Relaxed structures: amorphous Al0.5Y0.5O1.29N0.14 on 4H-SiC

The learned potential PET-MAD made the insulator by melting and quenching. DFT then relaxed each cell, the stacks only partly.

A periodic stack with two interfaces, and hydrogen caps where the channel is cut (Al22C120H24N8O66Si120Y22), relaxed in r2SCAN:
382
Lattice="9.2284 5.328 0 -9.2284 5.328 0 0 0 45.6884" pbc="T T T"
Si -0.003 0.017 0.049
Si -1.523 2.667 0.05
Si 1.544 2.669 0.045
Si 0.037 5.316 0.008
Si 6.173 5.305 0.025
Si 3.054 5.353 0.043
Si -1.528 8.004 0.034
C -4.598 4.417 0.549
C -3.099 7.109 0.517
C 0.01 1.785 0.646
C -1.528 4.446 0.646
C 4.599 4.432 0.6
C -6.158 7.081 0.605
C 0.005 7.102 0.633
C 3.081 7.136 0.559
C 6.168 7.09 0.635
C 1.535 9.755 0.626
C 1.554 4.44 0.676
C -1.536 9.757 0.659
Si -3.075 1.777 2.516
Si 0.003 1.778 2.528
Si -4.606 4.431 2.477
Si -1.54 4.443 2.514
Si 1.54 4.439 2.536
Si 4.609 4.431 2.503
Si -6.152 7.1 2.502
Si -3.085 7.104 2.479
Si 0.003 7.104 2.516
Si 3.077 7.116 2.494
Si -1.538 9.763 2.531
Si 1.54 9.762 2.509
C -1.538 0.888 3.142
C 1.538 0.888 3.142
C -6.152 3.552 3.142
C -3.076 3.552 3.142
C 0 3.552 3.142
C 3.076 3.552 3.142
C 6.152 3.552 3.142
C -4.614 6.216 3.142
C -1.538 6.216 3.142
C 1.538 6.216 3.142
C 4.614 6.216 3.142
C 0 8.88 3.142
Si -1.538 0.888 5.036
Si 1.538 0.888 5.036
Si -6.152 3.552 5.036
Si -3.076 3.552 5.036
Si 0 3.552 5.036
Si 3.076 3.552 5.036
Si 6.152 3.552 5.036
Si -4.614 6.216 5.036
Si -1.538 6.216 5.036
Si 1.538 6.216 5.036
Si 4.614 6.216 5.036
Si 0 8.88 5.036
C -3.076 1.776 5.666
C 0 1.776 5.666
C 3.076 1.776 5.666
C -7.69 4.44 5.666
C -4.614 4.44 5.666
C -1.538 4.44 5.666
C 1.538 4.44 5.666
C 4.614 4.44 5.666
C 7.69 4.44 5.666
C -3.076 7.104 5.666
C 0 7.104 5.666
C 3.076 7.104 5.666
Si -3.076 1.776 7.554
Si 0 1.776 7.554
Si 3.076 1.776 7.554
Si -7.69 4.44 7.554
Si -4.614 4.44 7.554
Si -1.538 4.44 7.554
Si 1.538 4.44 7.554
Si 4.614 4.44 7.554
Si 7.69 4.44 7.554
Si -3.076 7.104 7.554
Si 0 7.104 7.554
Si 3.076 7.104 7.554
C 0 0 8.178
C -4.614 2.664 8.178
C -1.538 2.664 8.178
C 1.538 2.664 8.178
C 4.614 2.664 8.178
C -6.152 5.328 8.178
C -3.076 5.328 8.178
C 0 5.328 8.178
C 3.076 5.328 8.178
C 6.152 5.328 8.178
C -1.538 7.992 8.178
C 1.538 7.992 8.178
Si 0 0 10.071
Si -4.614 2.664 10.071
Si -1.538 2.664 10.071
Si 1.538 2.664 10.071
Si 4.614 2.664 10.071
Si -6.152 5.328 10.071
Si -3.076 5.328 10.071
Si 0 5.328 10.071
Si 3.076 5.328 10.071
Si 6.152 5.328 10.071
Si -1.538 7.992 10.071
Si 1.538 7.992 10.071
C -3.076 1.776 10.702
C 0 1.776 10.702
C 3.076 1.776 10.702
C -7.69 4.44 10.702
C -4.614 4.44 10.702
C -1.538 4.44 10.702
C 1.538 4.44 10.702
C 4.614 4.44 10.702
C 7.69 4.44 10.702
C -3.076 7.104 10.702
C 0 7.104 10.702
C 3.076 7.104 10.702
H -3.076 1.776 11.772
H 0 1.776 11.772
H 3.076 1.776 11.772
H -7.69 4.44 11.772
H -4.614 4.44 11.772
H -1.538 4.44 11.772
H 1.538 4.44 11.772
H 4.614 4.44 11.772
H 7.69 4.44 11.772
H -3.076 7.104 11.772
H 0 7.104 11.772
H 3.076 7.104 11.772
H -3.076 1.776 15.632
H 0 1.776 15.632
H 3.076 1.776 15.632
H -7.69 4.44 15.632
H -4.614 4.44 15.632
H -1.538 4.44 15.632
H 1.538 4.44 15.632
H 4.614 4.44 15.632
H 7.69 4.44 15.632
H -3.076 7.104 15.632
H 0 7.104 15.632
H 3.076 7.104 15.632
C -3.076 1.776 16.702
C 0 1.776 16.702
C 3.076 1.776 16.702
C -7.69 4.44 16.702
C -4.614 4.44 16.702
C -1.538 4.44 16.702
C 1.538 4.44 16.702
C 4.614 4.44 16.702
C 7.69 4.44 16.702
C -3.076 7.104 16.702
C 0 7.104 16.702
C 3.076 7.104 16.702
Si 0 0 17.333
Si -4.614 2.664 17.333
Si -1.538 2.664 17.333
Si 1.538 2.664 17.333
Si 4.614 2.664 17.333
Si -6.152 5.328 17.333
Si -3.076 5.328 17.333
Si 0 5.328 17.333
Si 3.076 5.328 17.333
Si 6.152 5.328 17.333
Si -1.538 7.992 17.333
Si 1.538 7.992 17.333
C 0 0 19.227
C -4.614 2.664 19.227
C -1.538 2.664 19.227
C 1.538 2.664 19.227
C 4.614 2.664 19.227
C -6.152 5.328 19.227
C -3.076 5.328 19.227
C 0 5.328 19.227
C 3.076 5.328 19.227
C 6.152 5.328 19.227
C -1.538 7.992 19.227
C 1.538 7.992 19.227
Si -3.076 1.776 19.85
Si 0 1.776 19.85
Si 3.076 1.776 19.85
Si -7.69 4.44 19.85
Si -4.614 4.44 19.85
Si -1.538 4.44 19.85
Si 1.538 4.44 19.85
Si 4.614 4.44 19.85
Si 7.69 4.44 19.85
Si -3.076 7.104 19.85
Si 0 7.104 19.85
Si 3.076 7.104 19.85
C -3.076 1.776 21.738
C 0 1.776 21.738
C 3.076 1.776 21.738
C -7.69 4.44 21.738
C -4.614 4.44 21.738
C -1.538 4.44 21.738
C 1.538 4.44 21.738
C 4.614 4.44 21.738
C 7.69 4.44 21.738
C -3.076 7.104 21.738
C 0 7.104 21.738
C 3.076 7.104 21.738
Si -1.538 0.888 22.369
Si 1.538 0.888 22.369
Si -6.152 3.552 22.369
Si -3.076 3.552 22.369
Si 0 3.552 22.369
Si 3.076 3.552 22.369
Si 6.152 3.552 22.369
Si -4.614 6.216 22.369
Si -1.538 6.216 22.369
Si 1.538 6.216 22.369
Si 4.614 6.216 22.369
Si 0 8.88 22.369
C -1.538 0.888 24.262
C 1.538 0.888 24.262
C -6.152 3.552 24.262
C -3.076 3.552 24.262
C 0 3.552 24.262
C 3.076 3.552 24.262
C 6.152 3.552 24.262
C -4.614 6.216 24.262
C -1.538 6.216 24.262
C 1.538 6.216 24.262
C 4.614 6.216 24.262
C 0 8.88 24.262
Si -3.07 1.774 24.929
Si -0.009 1.779 24.884
Si -4.622 4.44 24.903
Si -1.529 4.444 24.928
Si 1.532 4.449 24.914
Si 4.617 4.438 24.907
Si 7.685 4.438 24.87
Si -6.149 7.104 24.874
Si -3.072 7.096 24.913
Si 0.001 7.102 24.888
Si 3.08 7.098 24.869
Si 1.533 9.767 24.871
C 3.074 1.78 26.748
C 3.089 7.09 26.733
C -1.557 9.755 26.737
C -0.014 1.776 26.77
C -4.651 4.439 26.815
C 4.624 4.429 26.814
C -1.517 4.457 26.828
C 1.528 4.466 26.833
C -3.069 7.079 26.828
C 0.017 7.128 26.758
C 1.512 9.769 26.762
C -3.058 1.773 26.867
Si 1.533 2.675 27.315
Si 9.174 5.314 27.32
Si 1.573 7.987 27.336
Si -6.213 5.345 27.377
Si 3.093 5.333 27.413
Si -4.617 7.97 27.422
Si -1.516 7.988 27.383
Si 4.594 7.973 27.397
Si -1.511 2.702 27.512
Si -3.074 5.28 27.453
Si 6.176 5.29 27.464
Si -0.009 5.418 27.559
O 1.473 2.55 28.97
O 9.109 5.33 29.011
O -6.475 5.488 29.046
O 1.75 7.937 28.987
O 4.473 7.888 29.047
O -1.345 8.095 29.017
O -1.436 2.788 29.148
O -3.188 5.088 29.076
O 6.329 5.062 29.103
O 3.203 5.444 29.063
O -4.674 7.883 29.058
N 0.063 5.672 29.248
Al 1.244 0.94 29.694
Al 3.17 7.027 29.994
Al 0.375 7.339 30.031
Al -1.448 9.593 30.045
Y -4.643 5.946 30.342
Y 0.646 3.983 30.446
Y -3.173 3.052 30.569
Y 4.595 4.203 30.585
O -0.119 8.774 30.995
O 1.865 7.006 31.291
O 4.332 6.433 31.355
N 1.103 1.184 31.451
O -5.204 4.084 31.474
O 6.656 4.182 31.531
O 2.469 4.315 31.595
O -2.111 1.635 31.79
O -4.511 7.492 31.839
O -2.682 4.985 32.011
Y 1.767 9.534 32.117
Al -0.447 1.677 32.326
O -0.215 3.46 32.497
Al 2.977 5.883 32.513
Y -2.39 7.613 32.806
Y 2.69 2.327 32.901
Al -1.345 4.668 33.138
O -0.55 6.244 33.244
Y 6.221 5.601 33.279
O 4.234 4.652 33.353
O -6.383 5.589 33.498
Y -4.418 4.8 33.592
O 0.619 8.816 33.749
O -0.688 0.917 33.901
Al 0.712 7.118 34.176
N 2.506 6.623 34.271
O -3.457 6.566 34.459
O -2.322 9.137 34.486
O -1.993 3.889 34.583
O 1.856 3.043 34.76
Y 3.252 4.616 35.35
Y -0.23 2.682 35.356
O -4.699 3.648 35.385
Y -0.413 9.787 35.392
Al 3.569 7.561 35.739
O 0.023 7.267 35.804
O 4.876 6.291 35.977
Y -3.088 7.685 36.227
O -0.966 1.031 36.557
Y -3.003 4.032 36.735
O 4.425 3.481 37.004
O -0.863 4.016 37.045
Al 1.211 6.764 37.007
N 2.52 7.967 37.246
O -1.657 9.059 37.209
N 1.919 5.045 37.309
Y 6.413 5.786 37.579
O -3.408 5.955 37.798
Al 0.297 4.731 38.09
Al 3.385 4.397 38.267
O -0.151 6.559 38.371
Al -0.839 8.26 38.549
O -3.007 2.629 38.59
Y -5.295 6.429 38.9
Al 2.171 8.571 38.926
O 4.679 5.416 39.03
O 0.546 9.284 39.006
O -5.814 4.411 39.406
N 3.124 3.099 39.531
O 0.161 3.9 39.598
O -2.12 8.006 39.669
O 7.596 5.483 39.776
Y 4.593 7.87 40.142
Y -1.391 2.293 40.167
Y -2.159 5.925 40.155
Al 0.014 10.376 40.342
Al 1.533 3.054 40.384
Y 5.371 3.85 40.44
O 2.431 7.414 40.376
O 0.728 1.399 40.475
O -4.143 6.859 40.745
O -3.663 4.246 41.405
O -0.795 6.472 41.723
O 0.158 9.285 41.664
O 6.014 7.094 41.769
O -1.141 3.596 41.902
O 1.661 3.983 41.956
O 4.33 4.84 42.098
Y 1.393 6.495 42.161
Y -4.741 5.821 42.635
Al -2.743 3.386 42.812
Al 5.178 6.139 43.034
Al 3.096 3.88 43.148
Al 0.094 3.61 43.206
Al -0.015 9.114 43.331
Al -1.384 6.216 43.359
N -2.92 5.267 43.838
O 4.285 2.686 43.907
O 4.891 7.789 43.931
O 1.332 8.037 43.95
O -6.181 5.245 44.026
N 0.067 5.309 43.984
O -1.366 7.961 44.016
O -1.441 2.757 44.094
O 1.535 2.857 44.082
O 6.183 5.263 44.103
O 3.007 5.407 44.073
O -0.061 10.615 44.132
Si -4.563 2.634 45.613
Si 4.552 2.666 45.596
Si -6.172 5.296 45.637
Si -3.05 5.298 45.599
Si 1.516 8 45.639
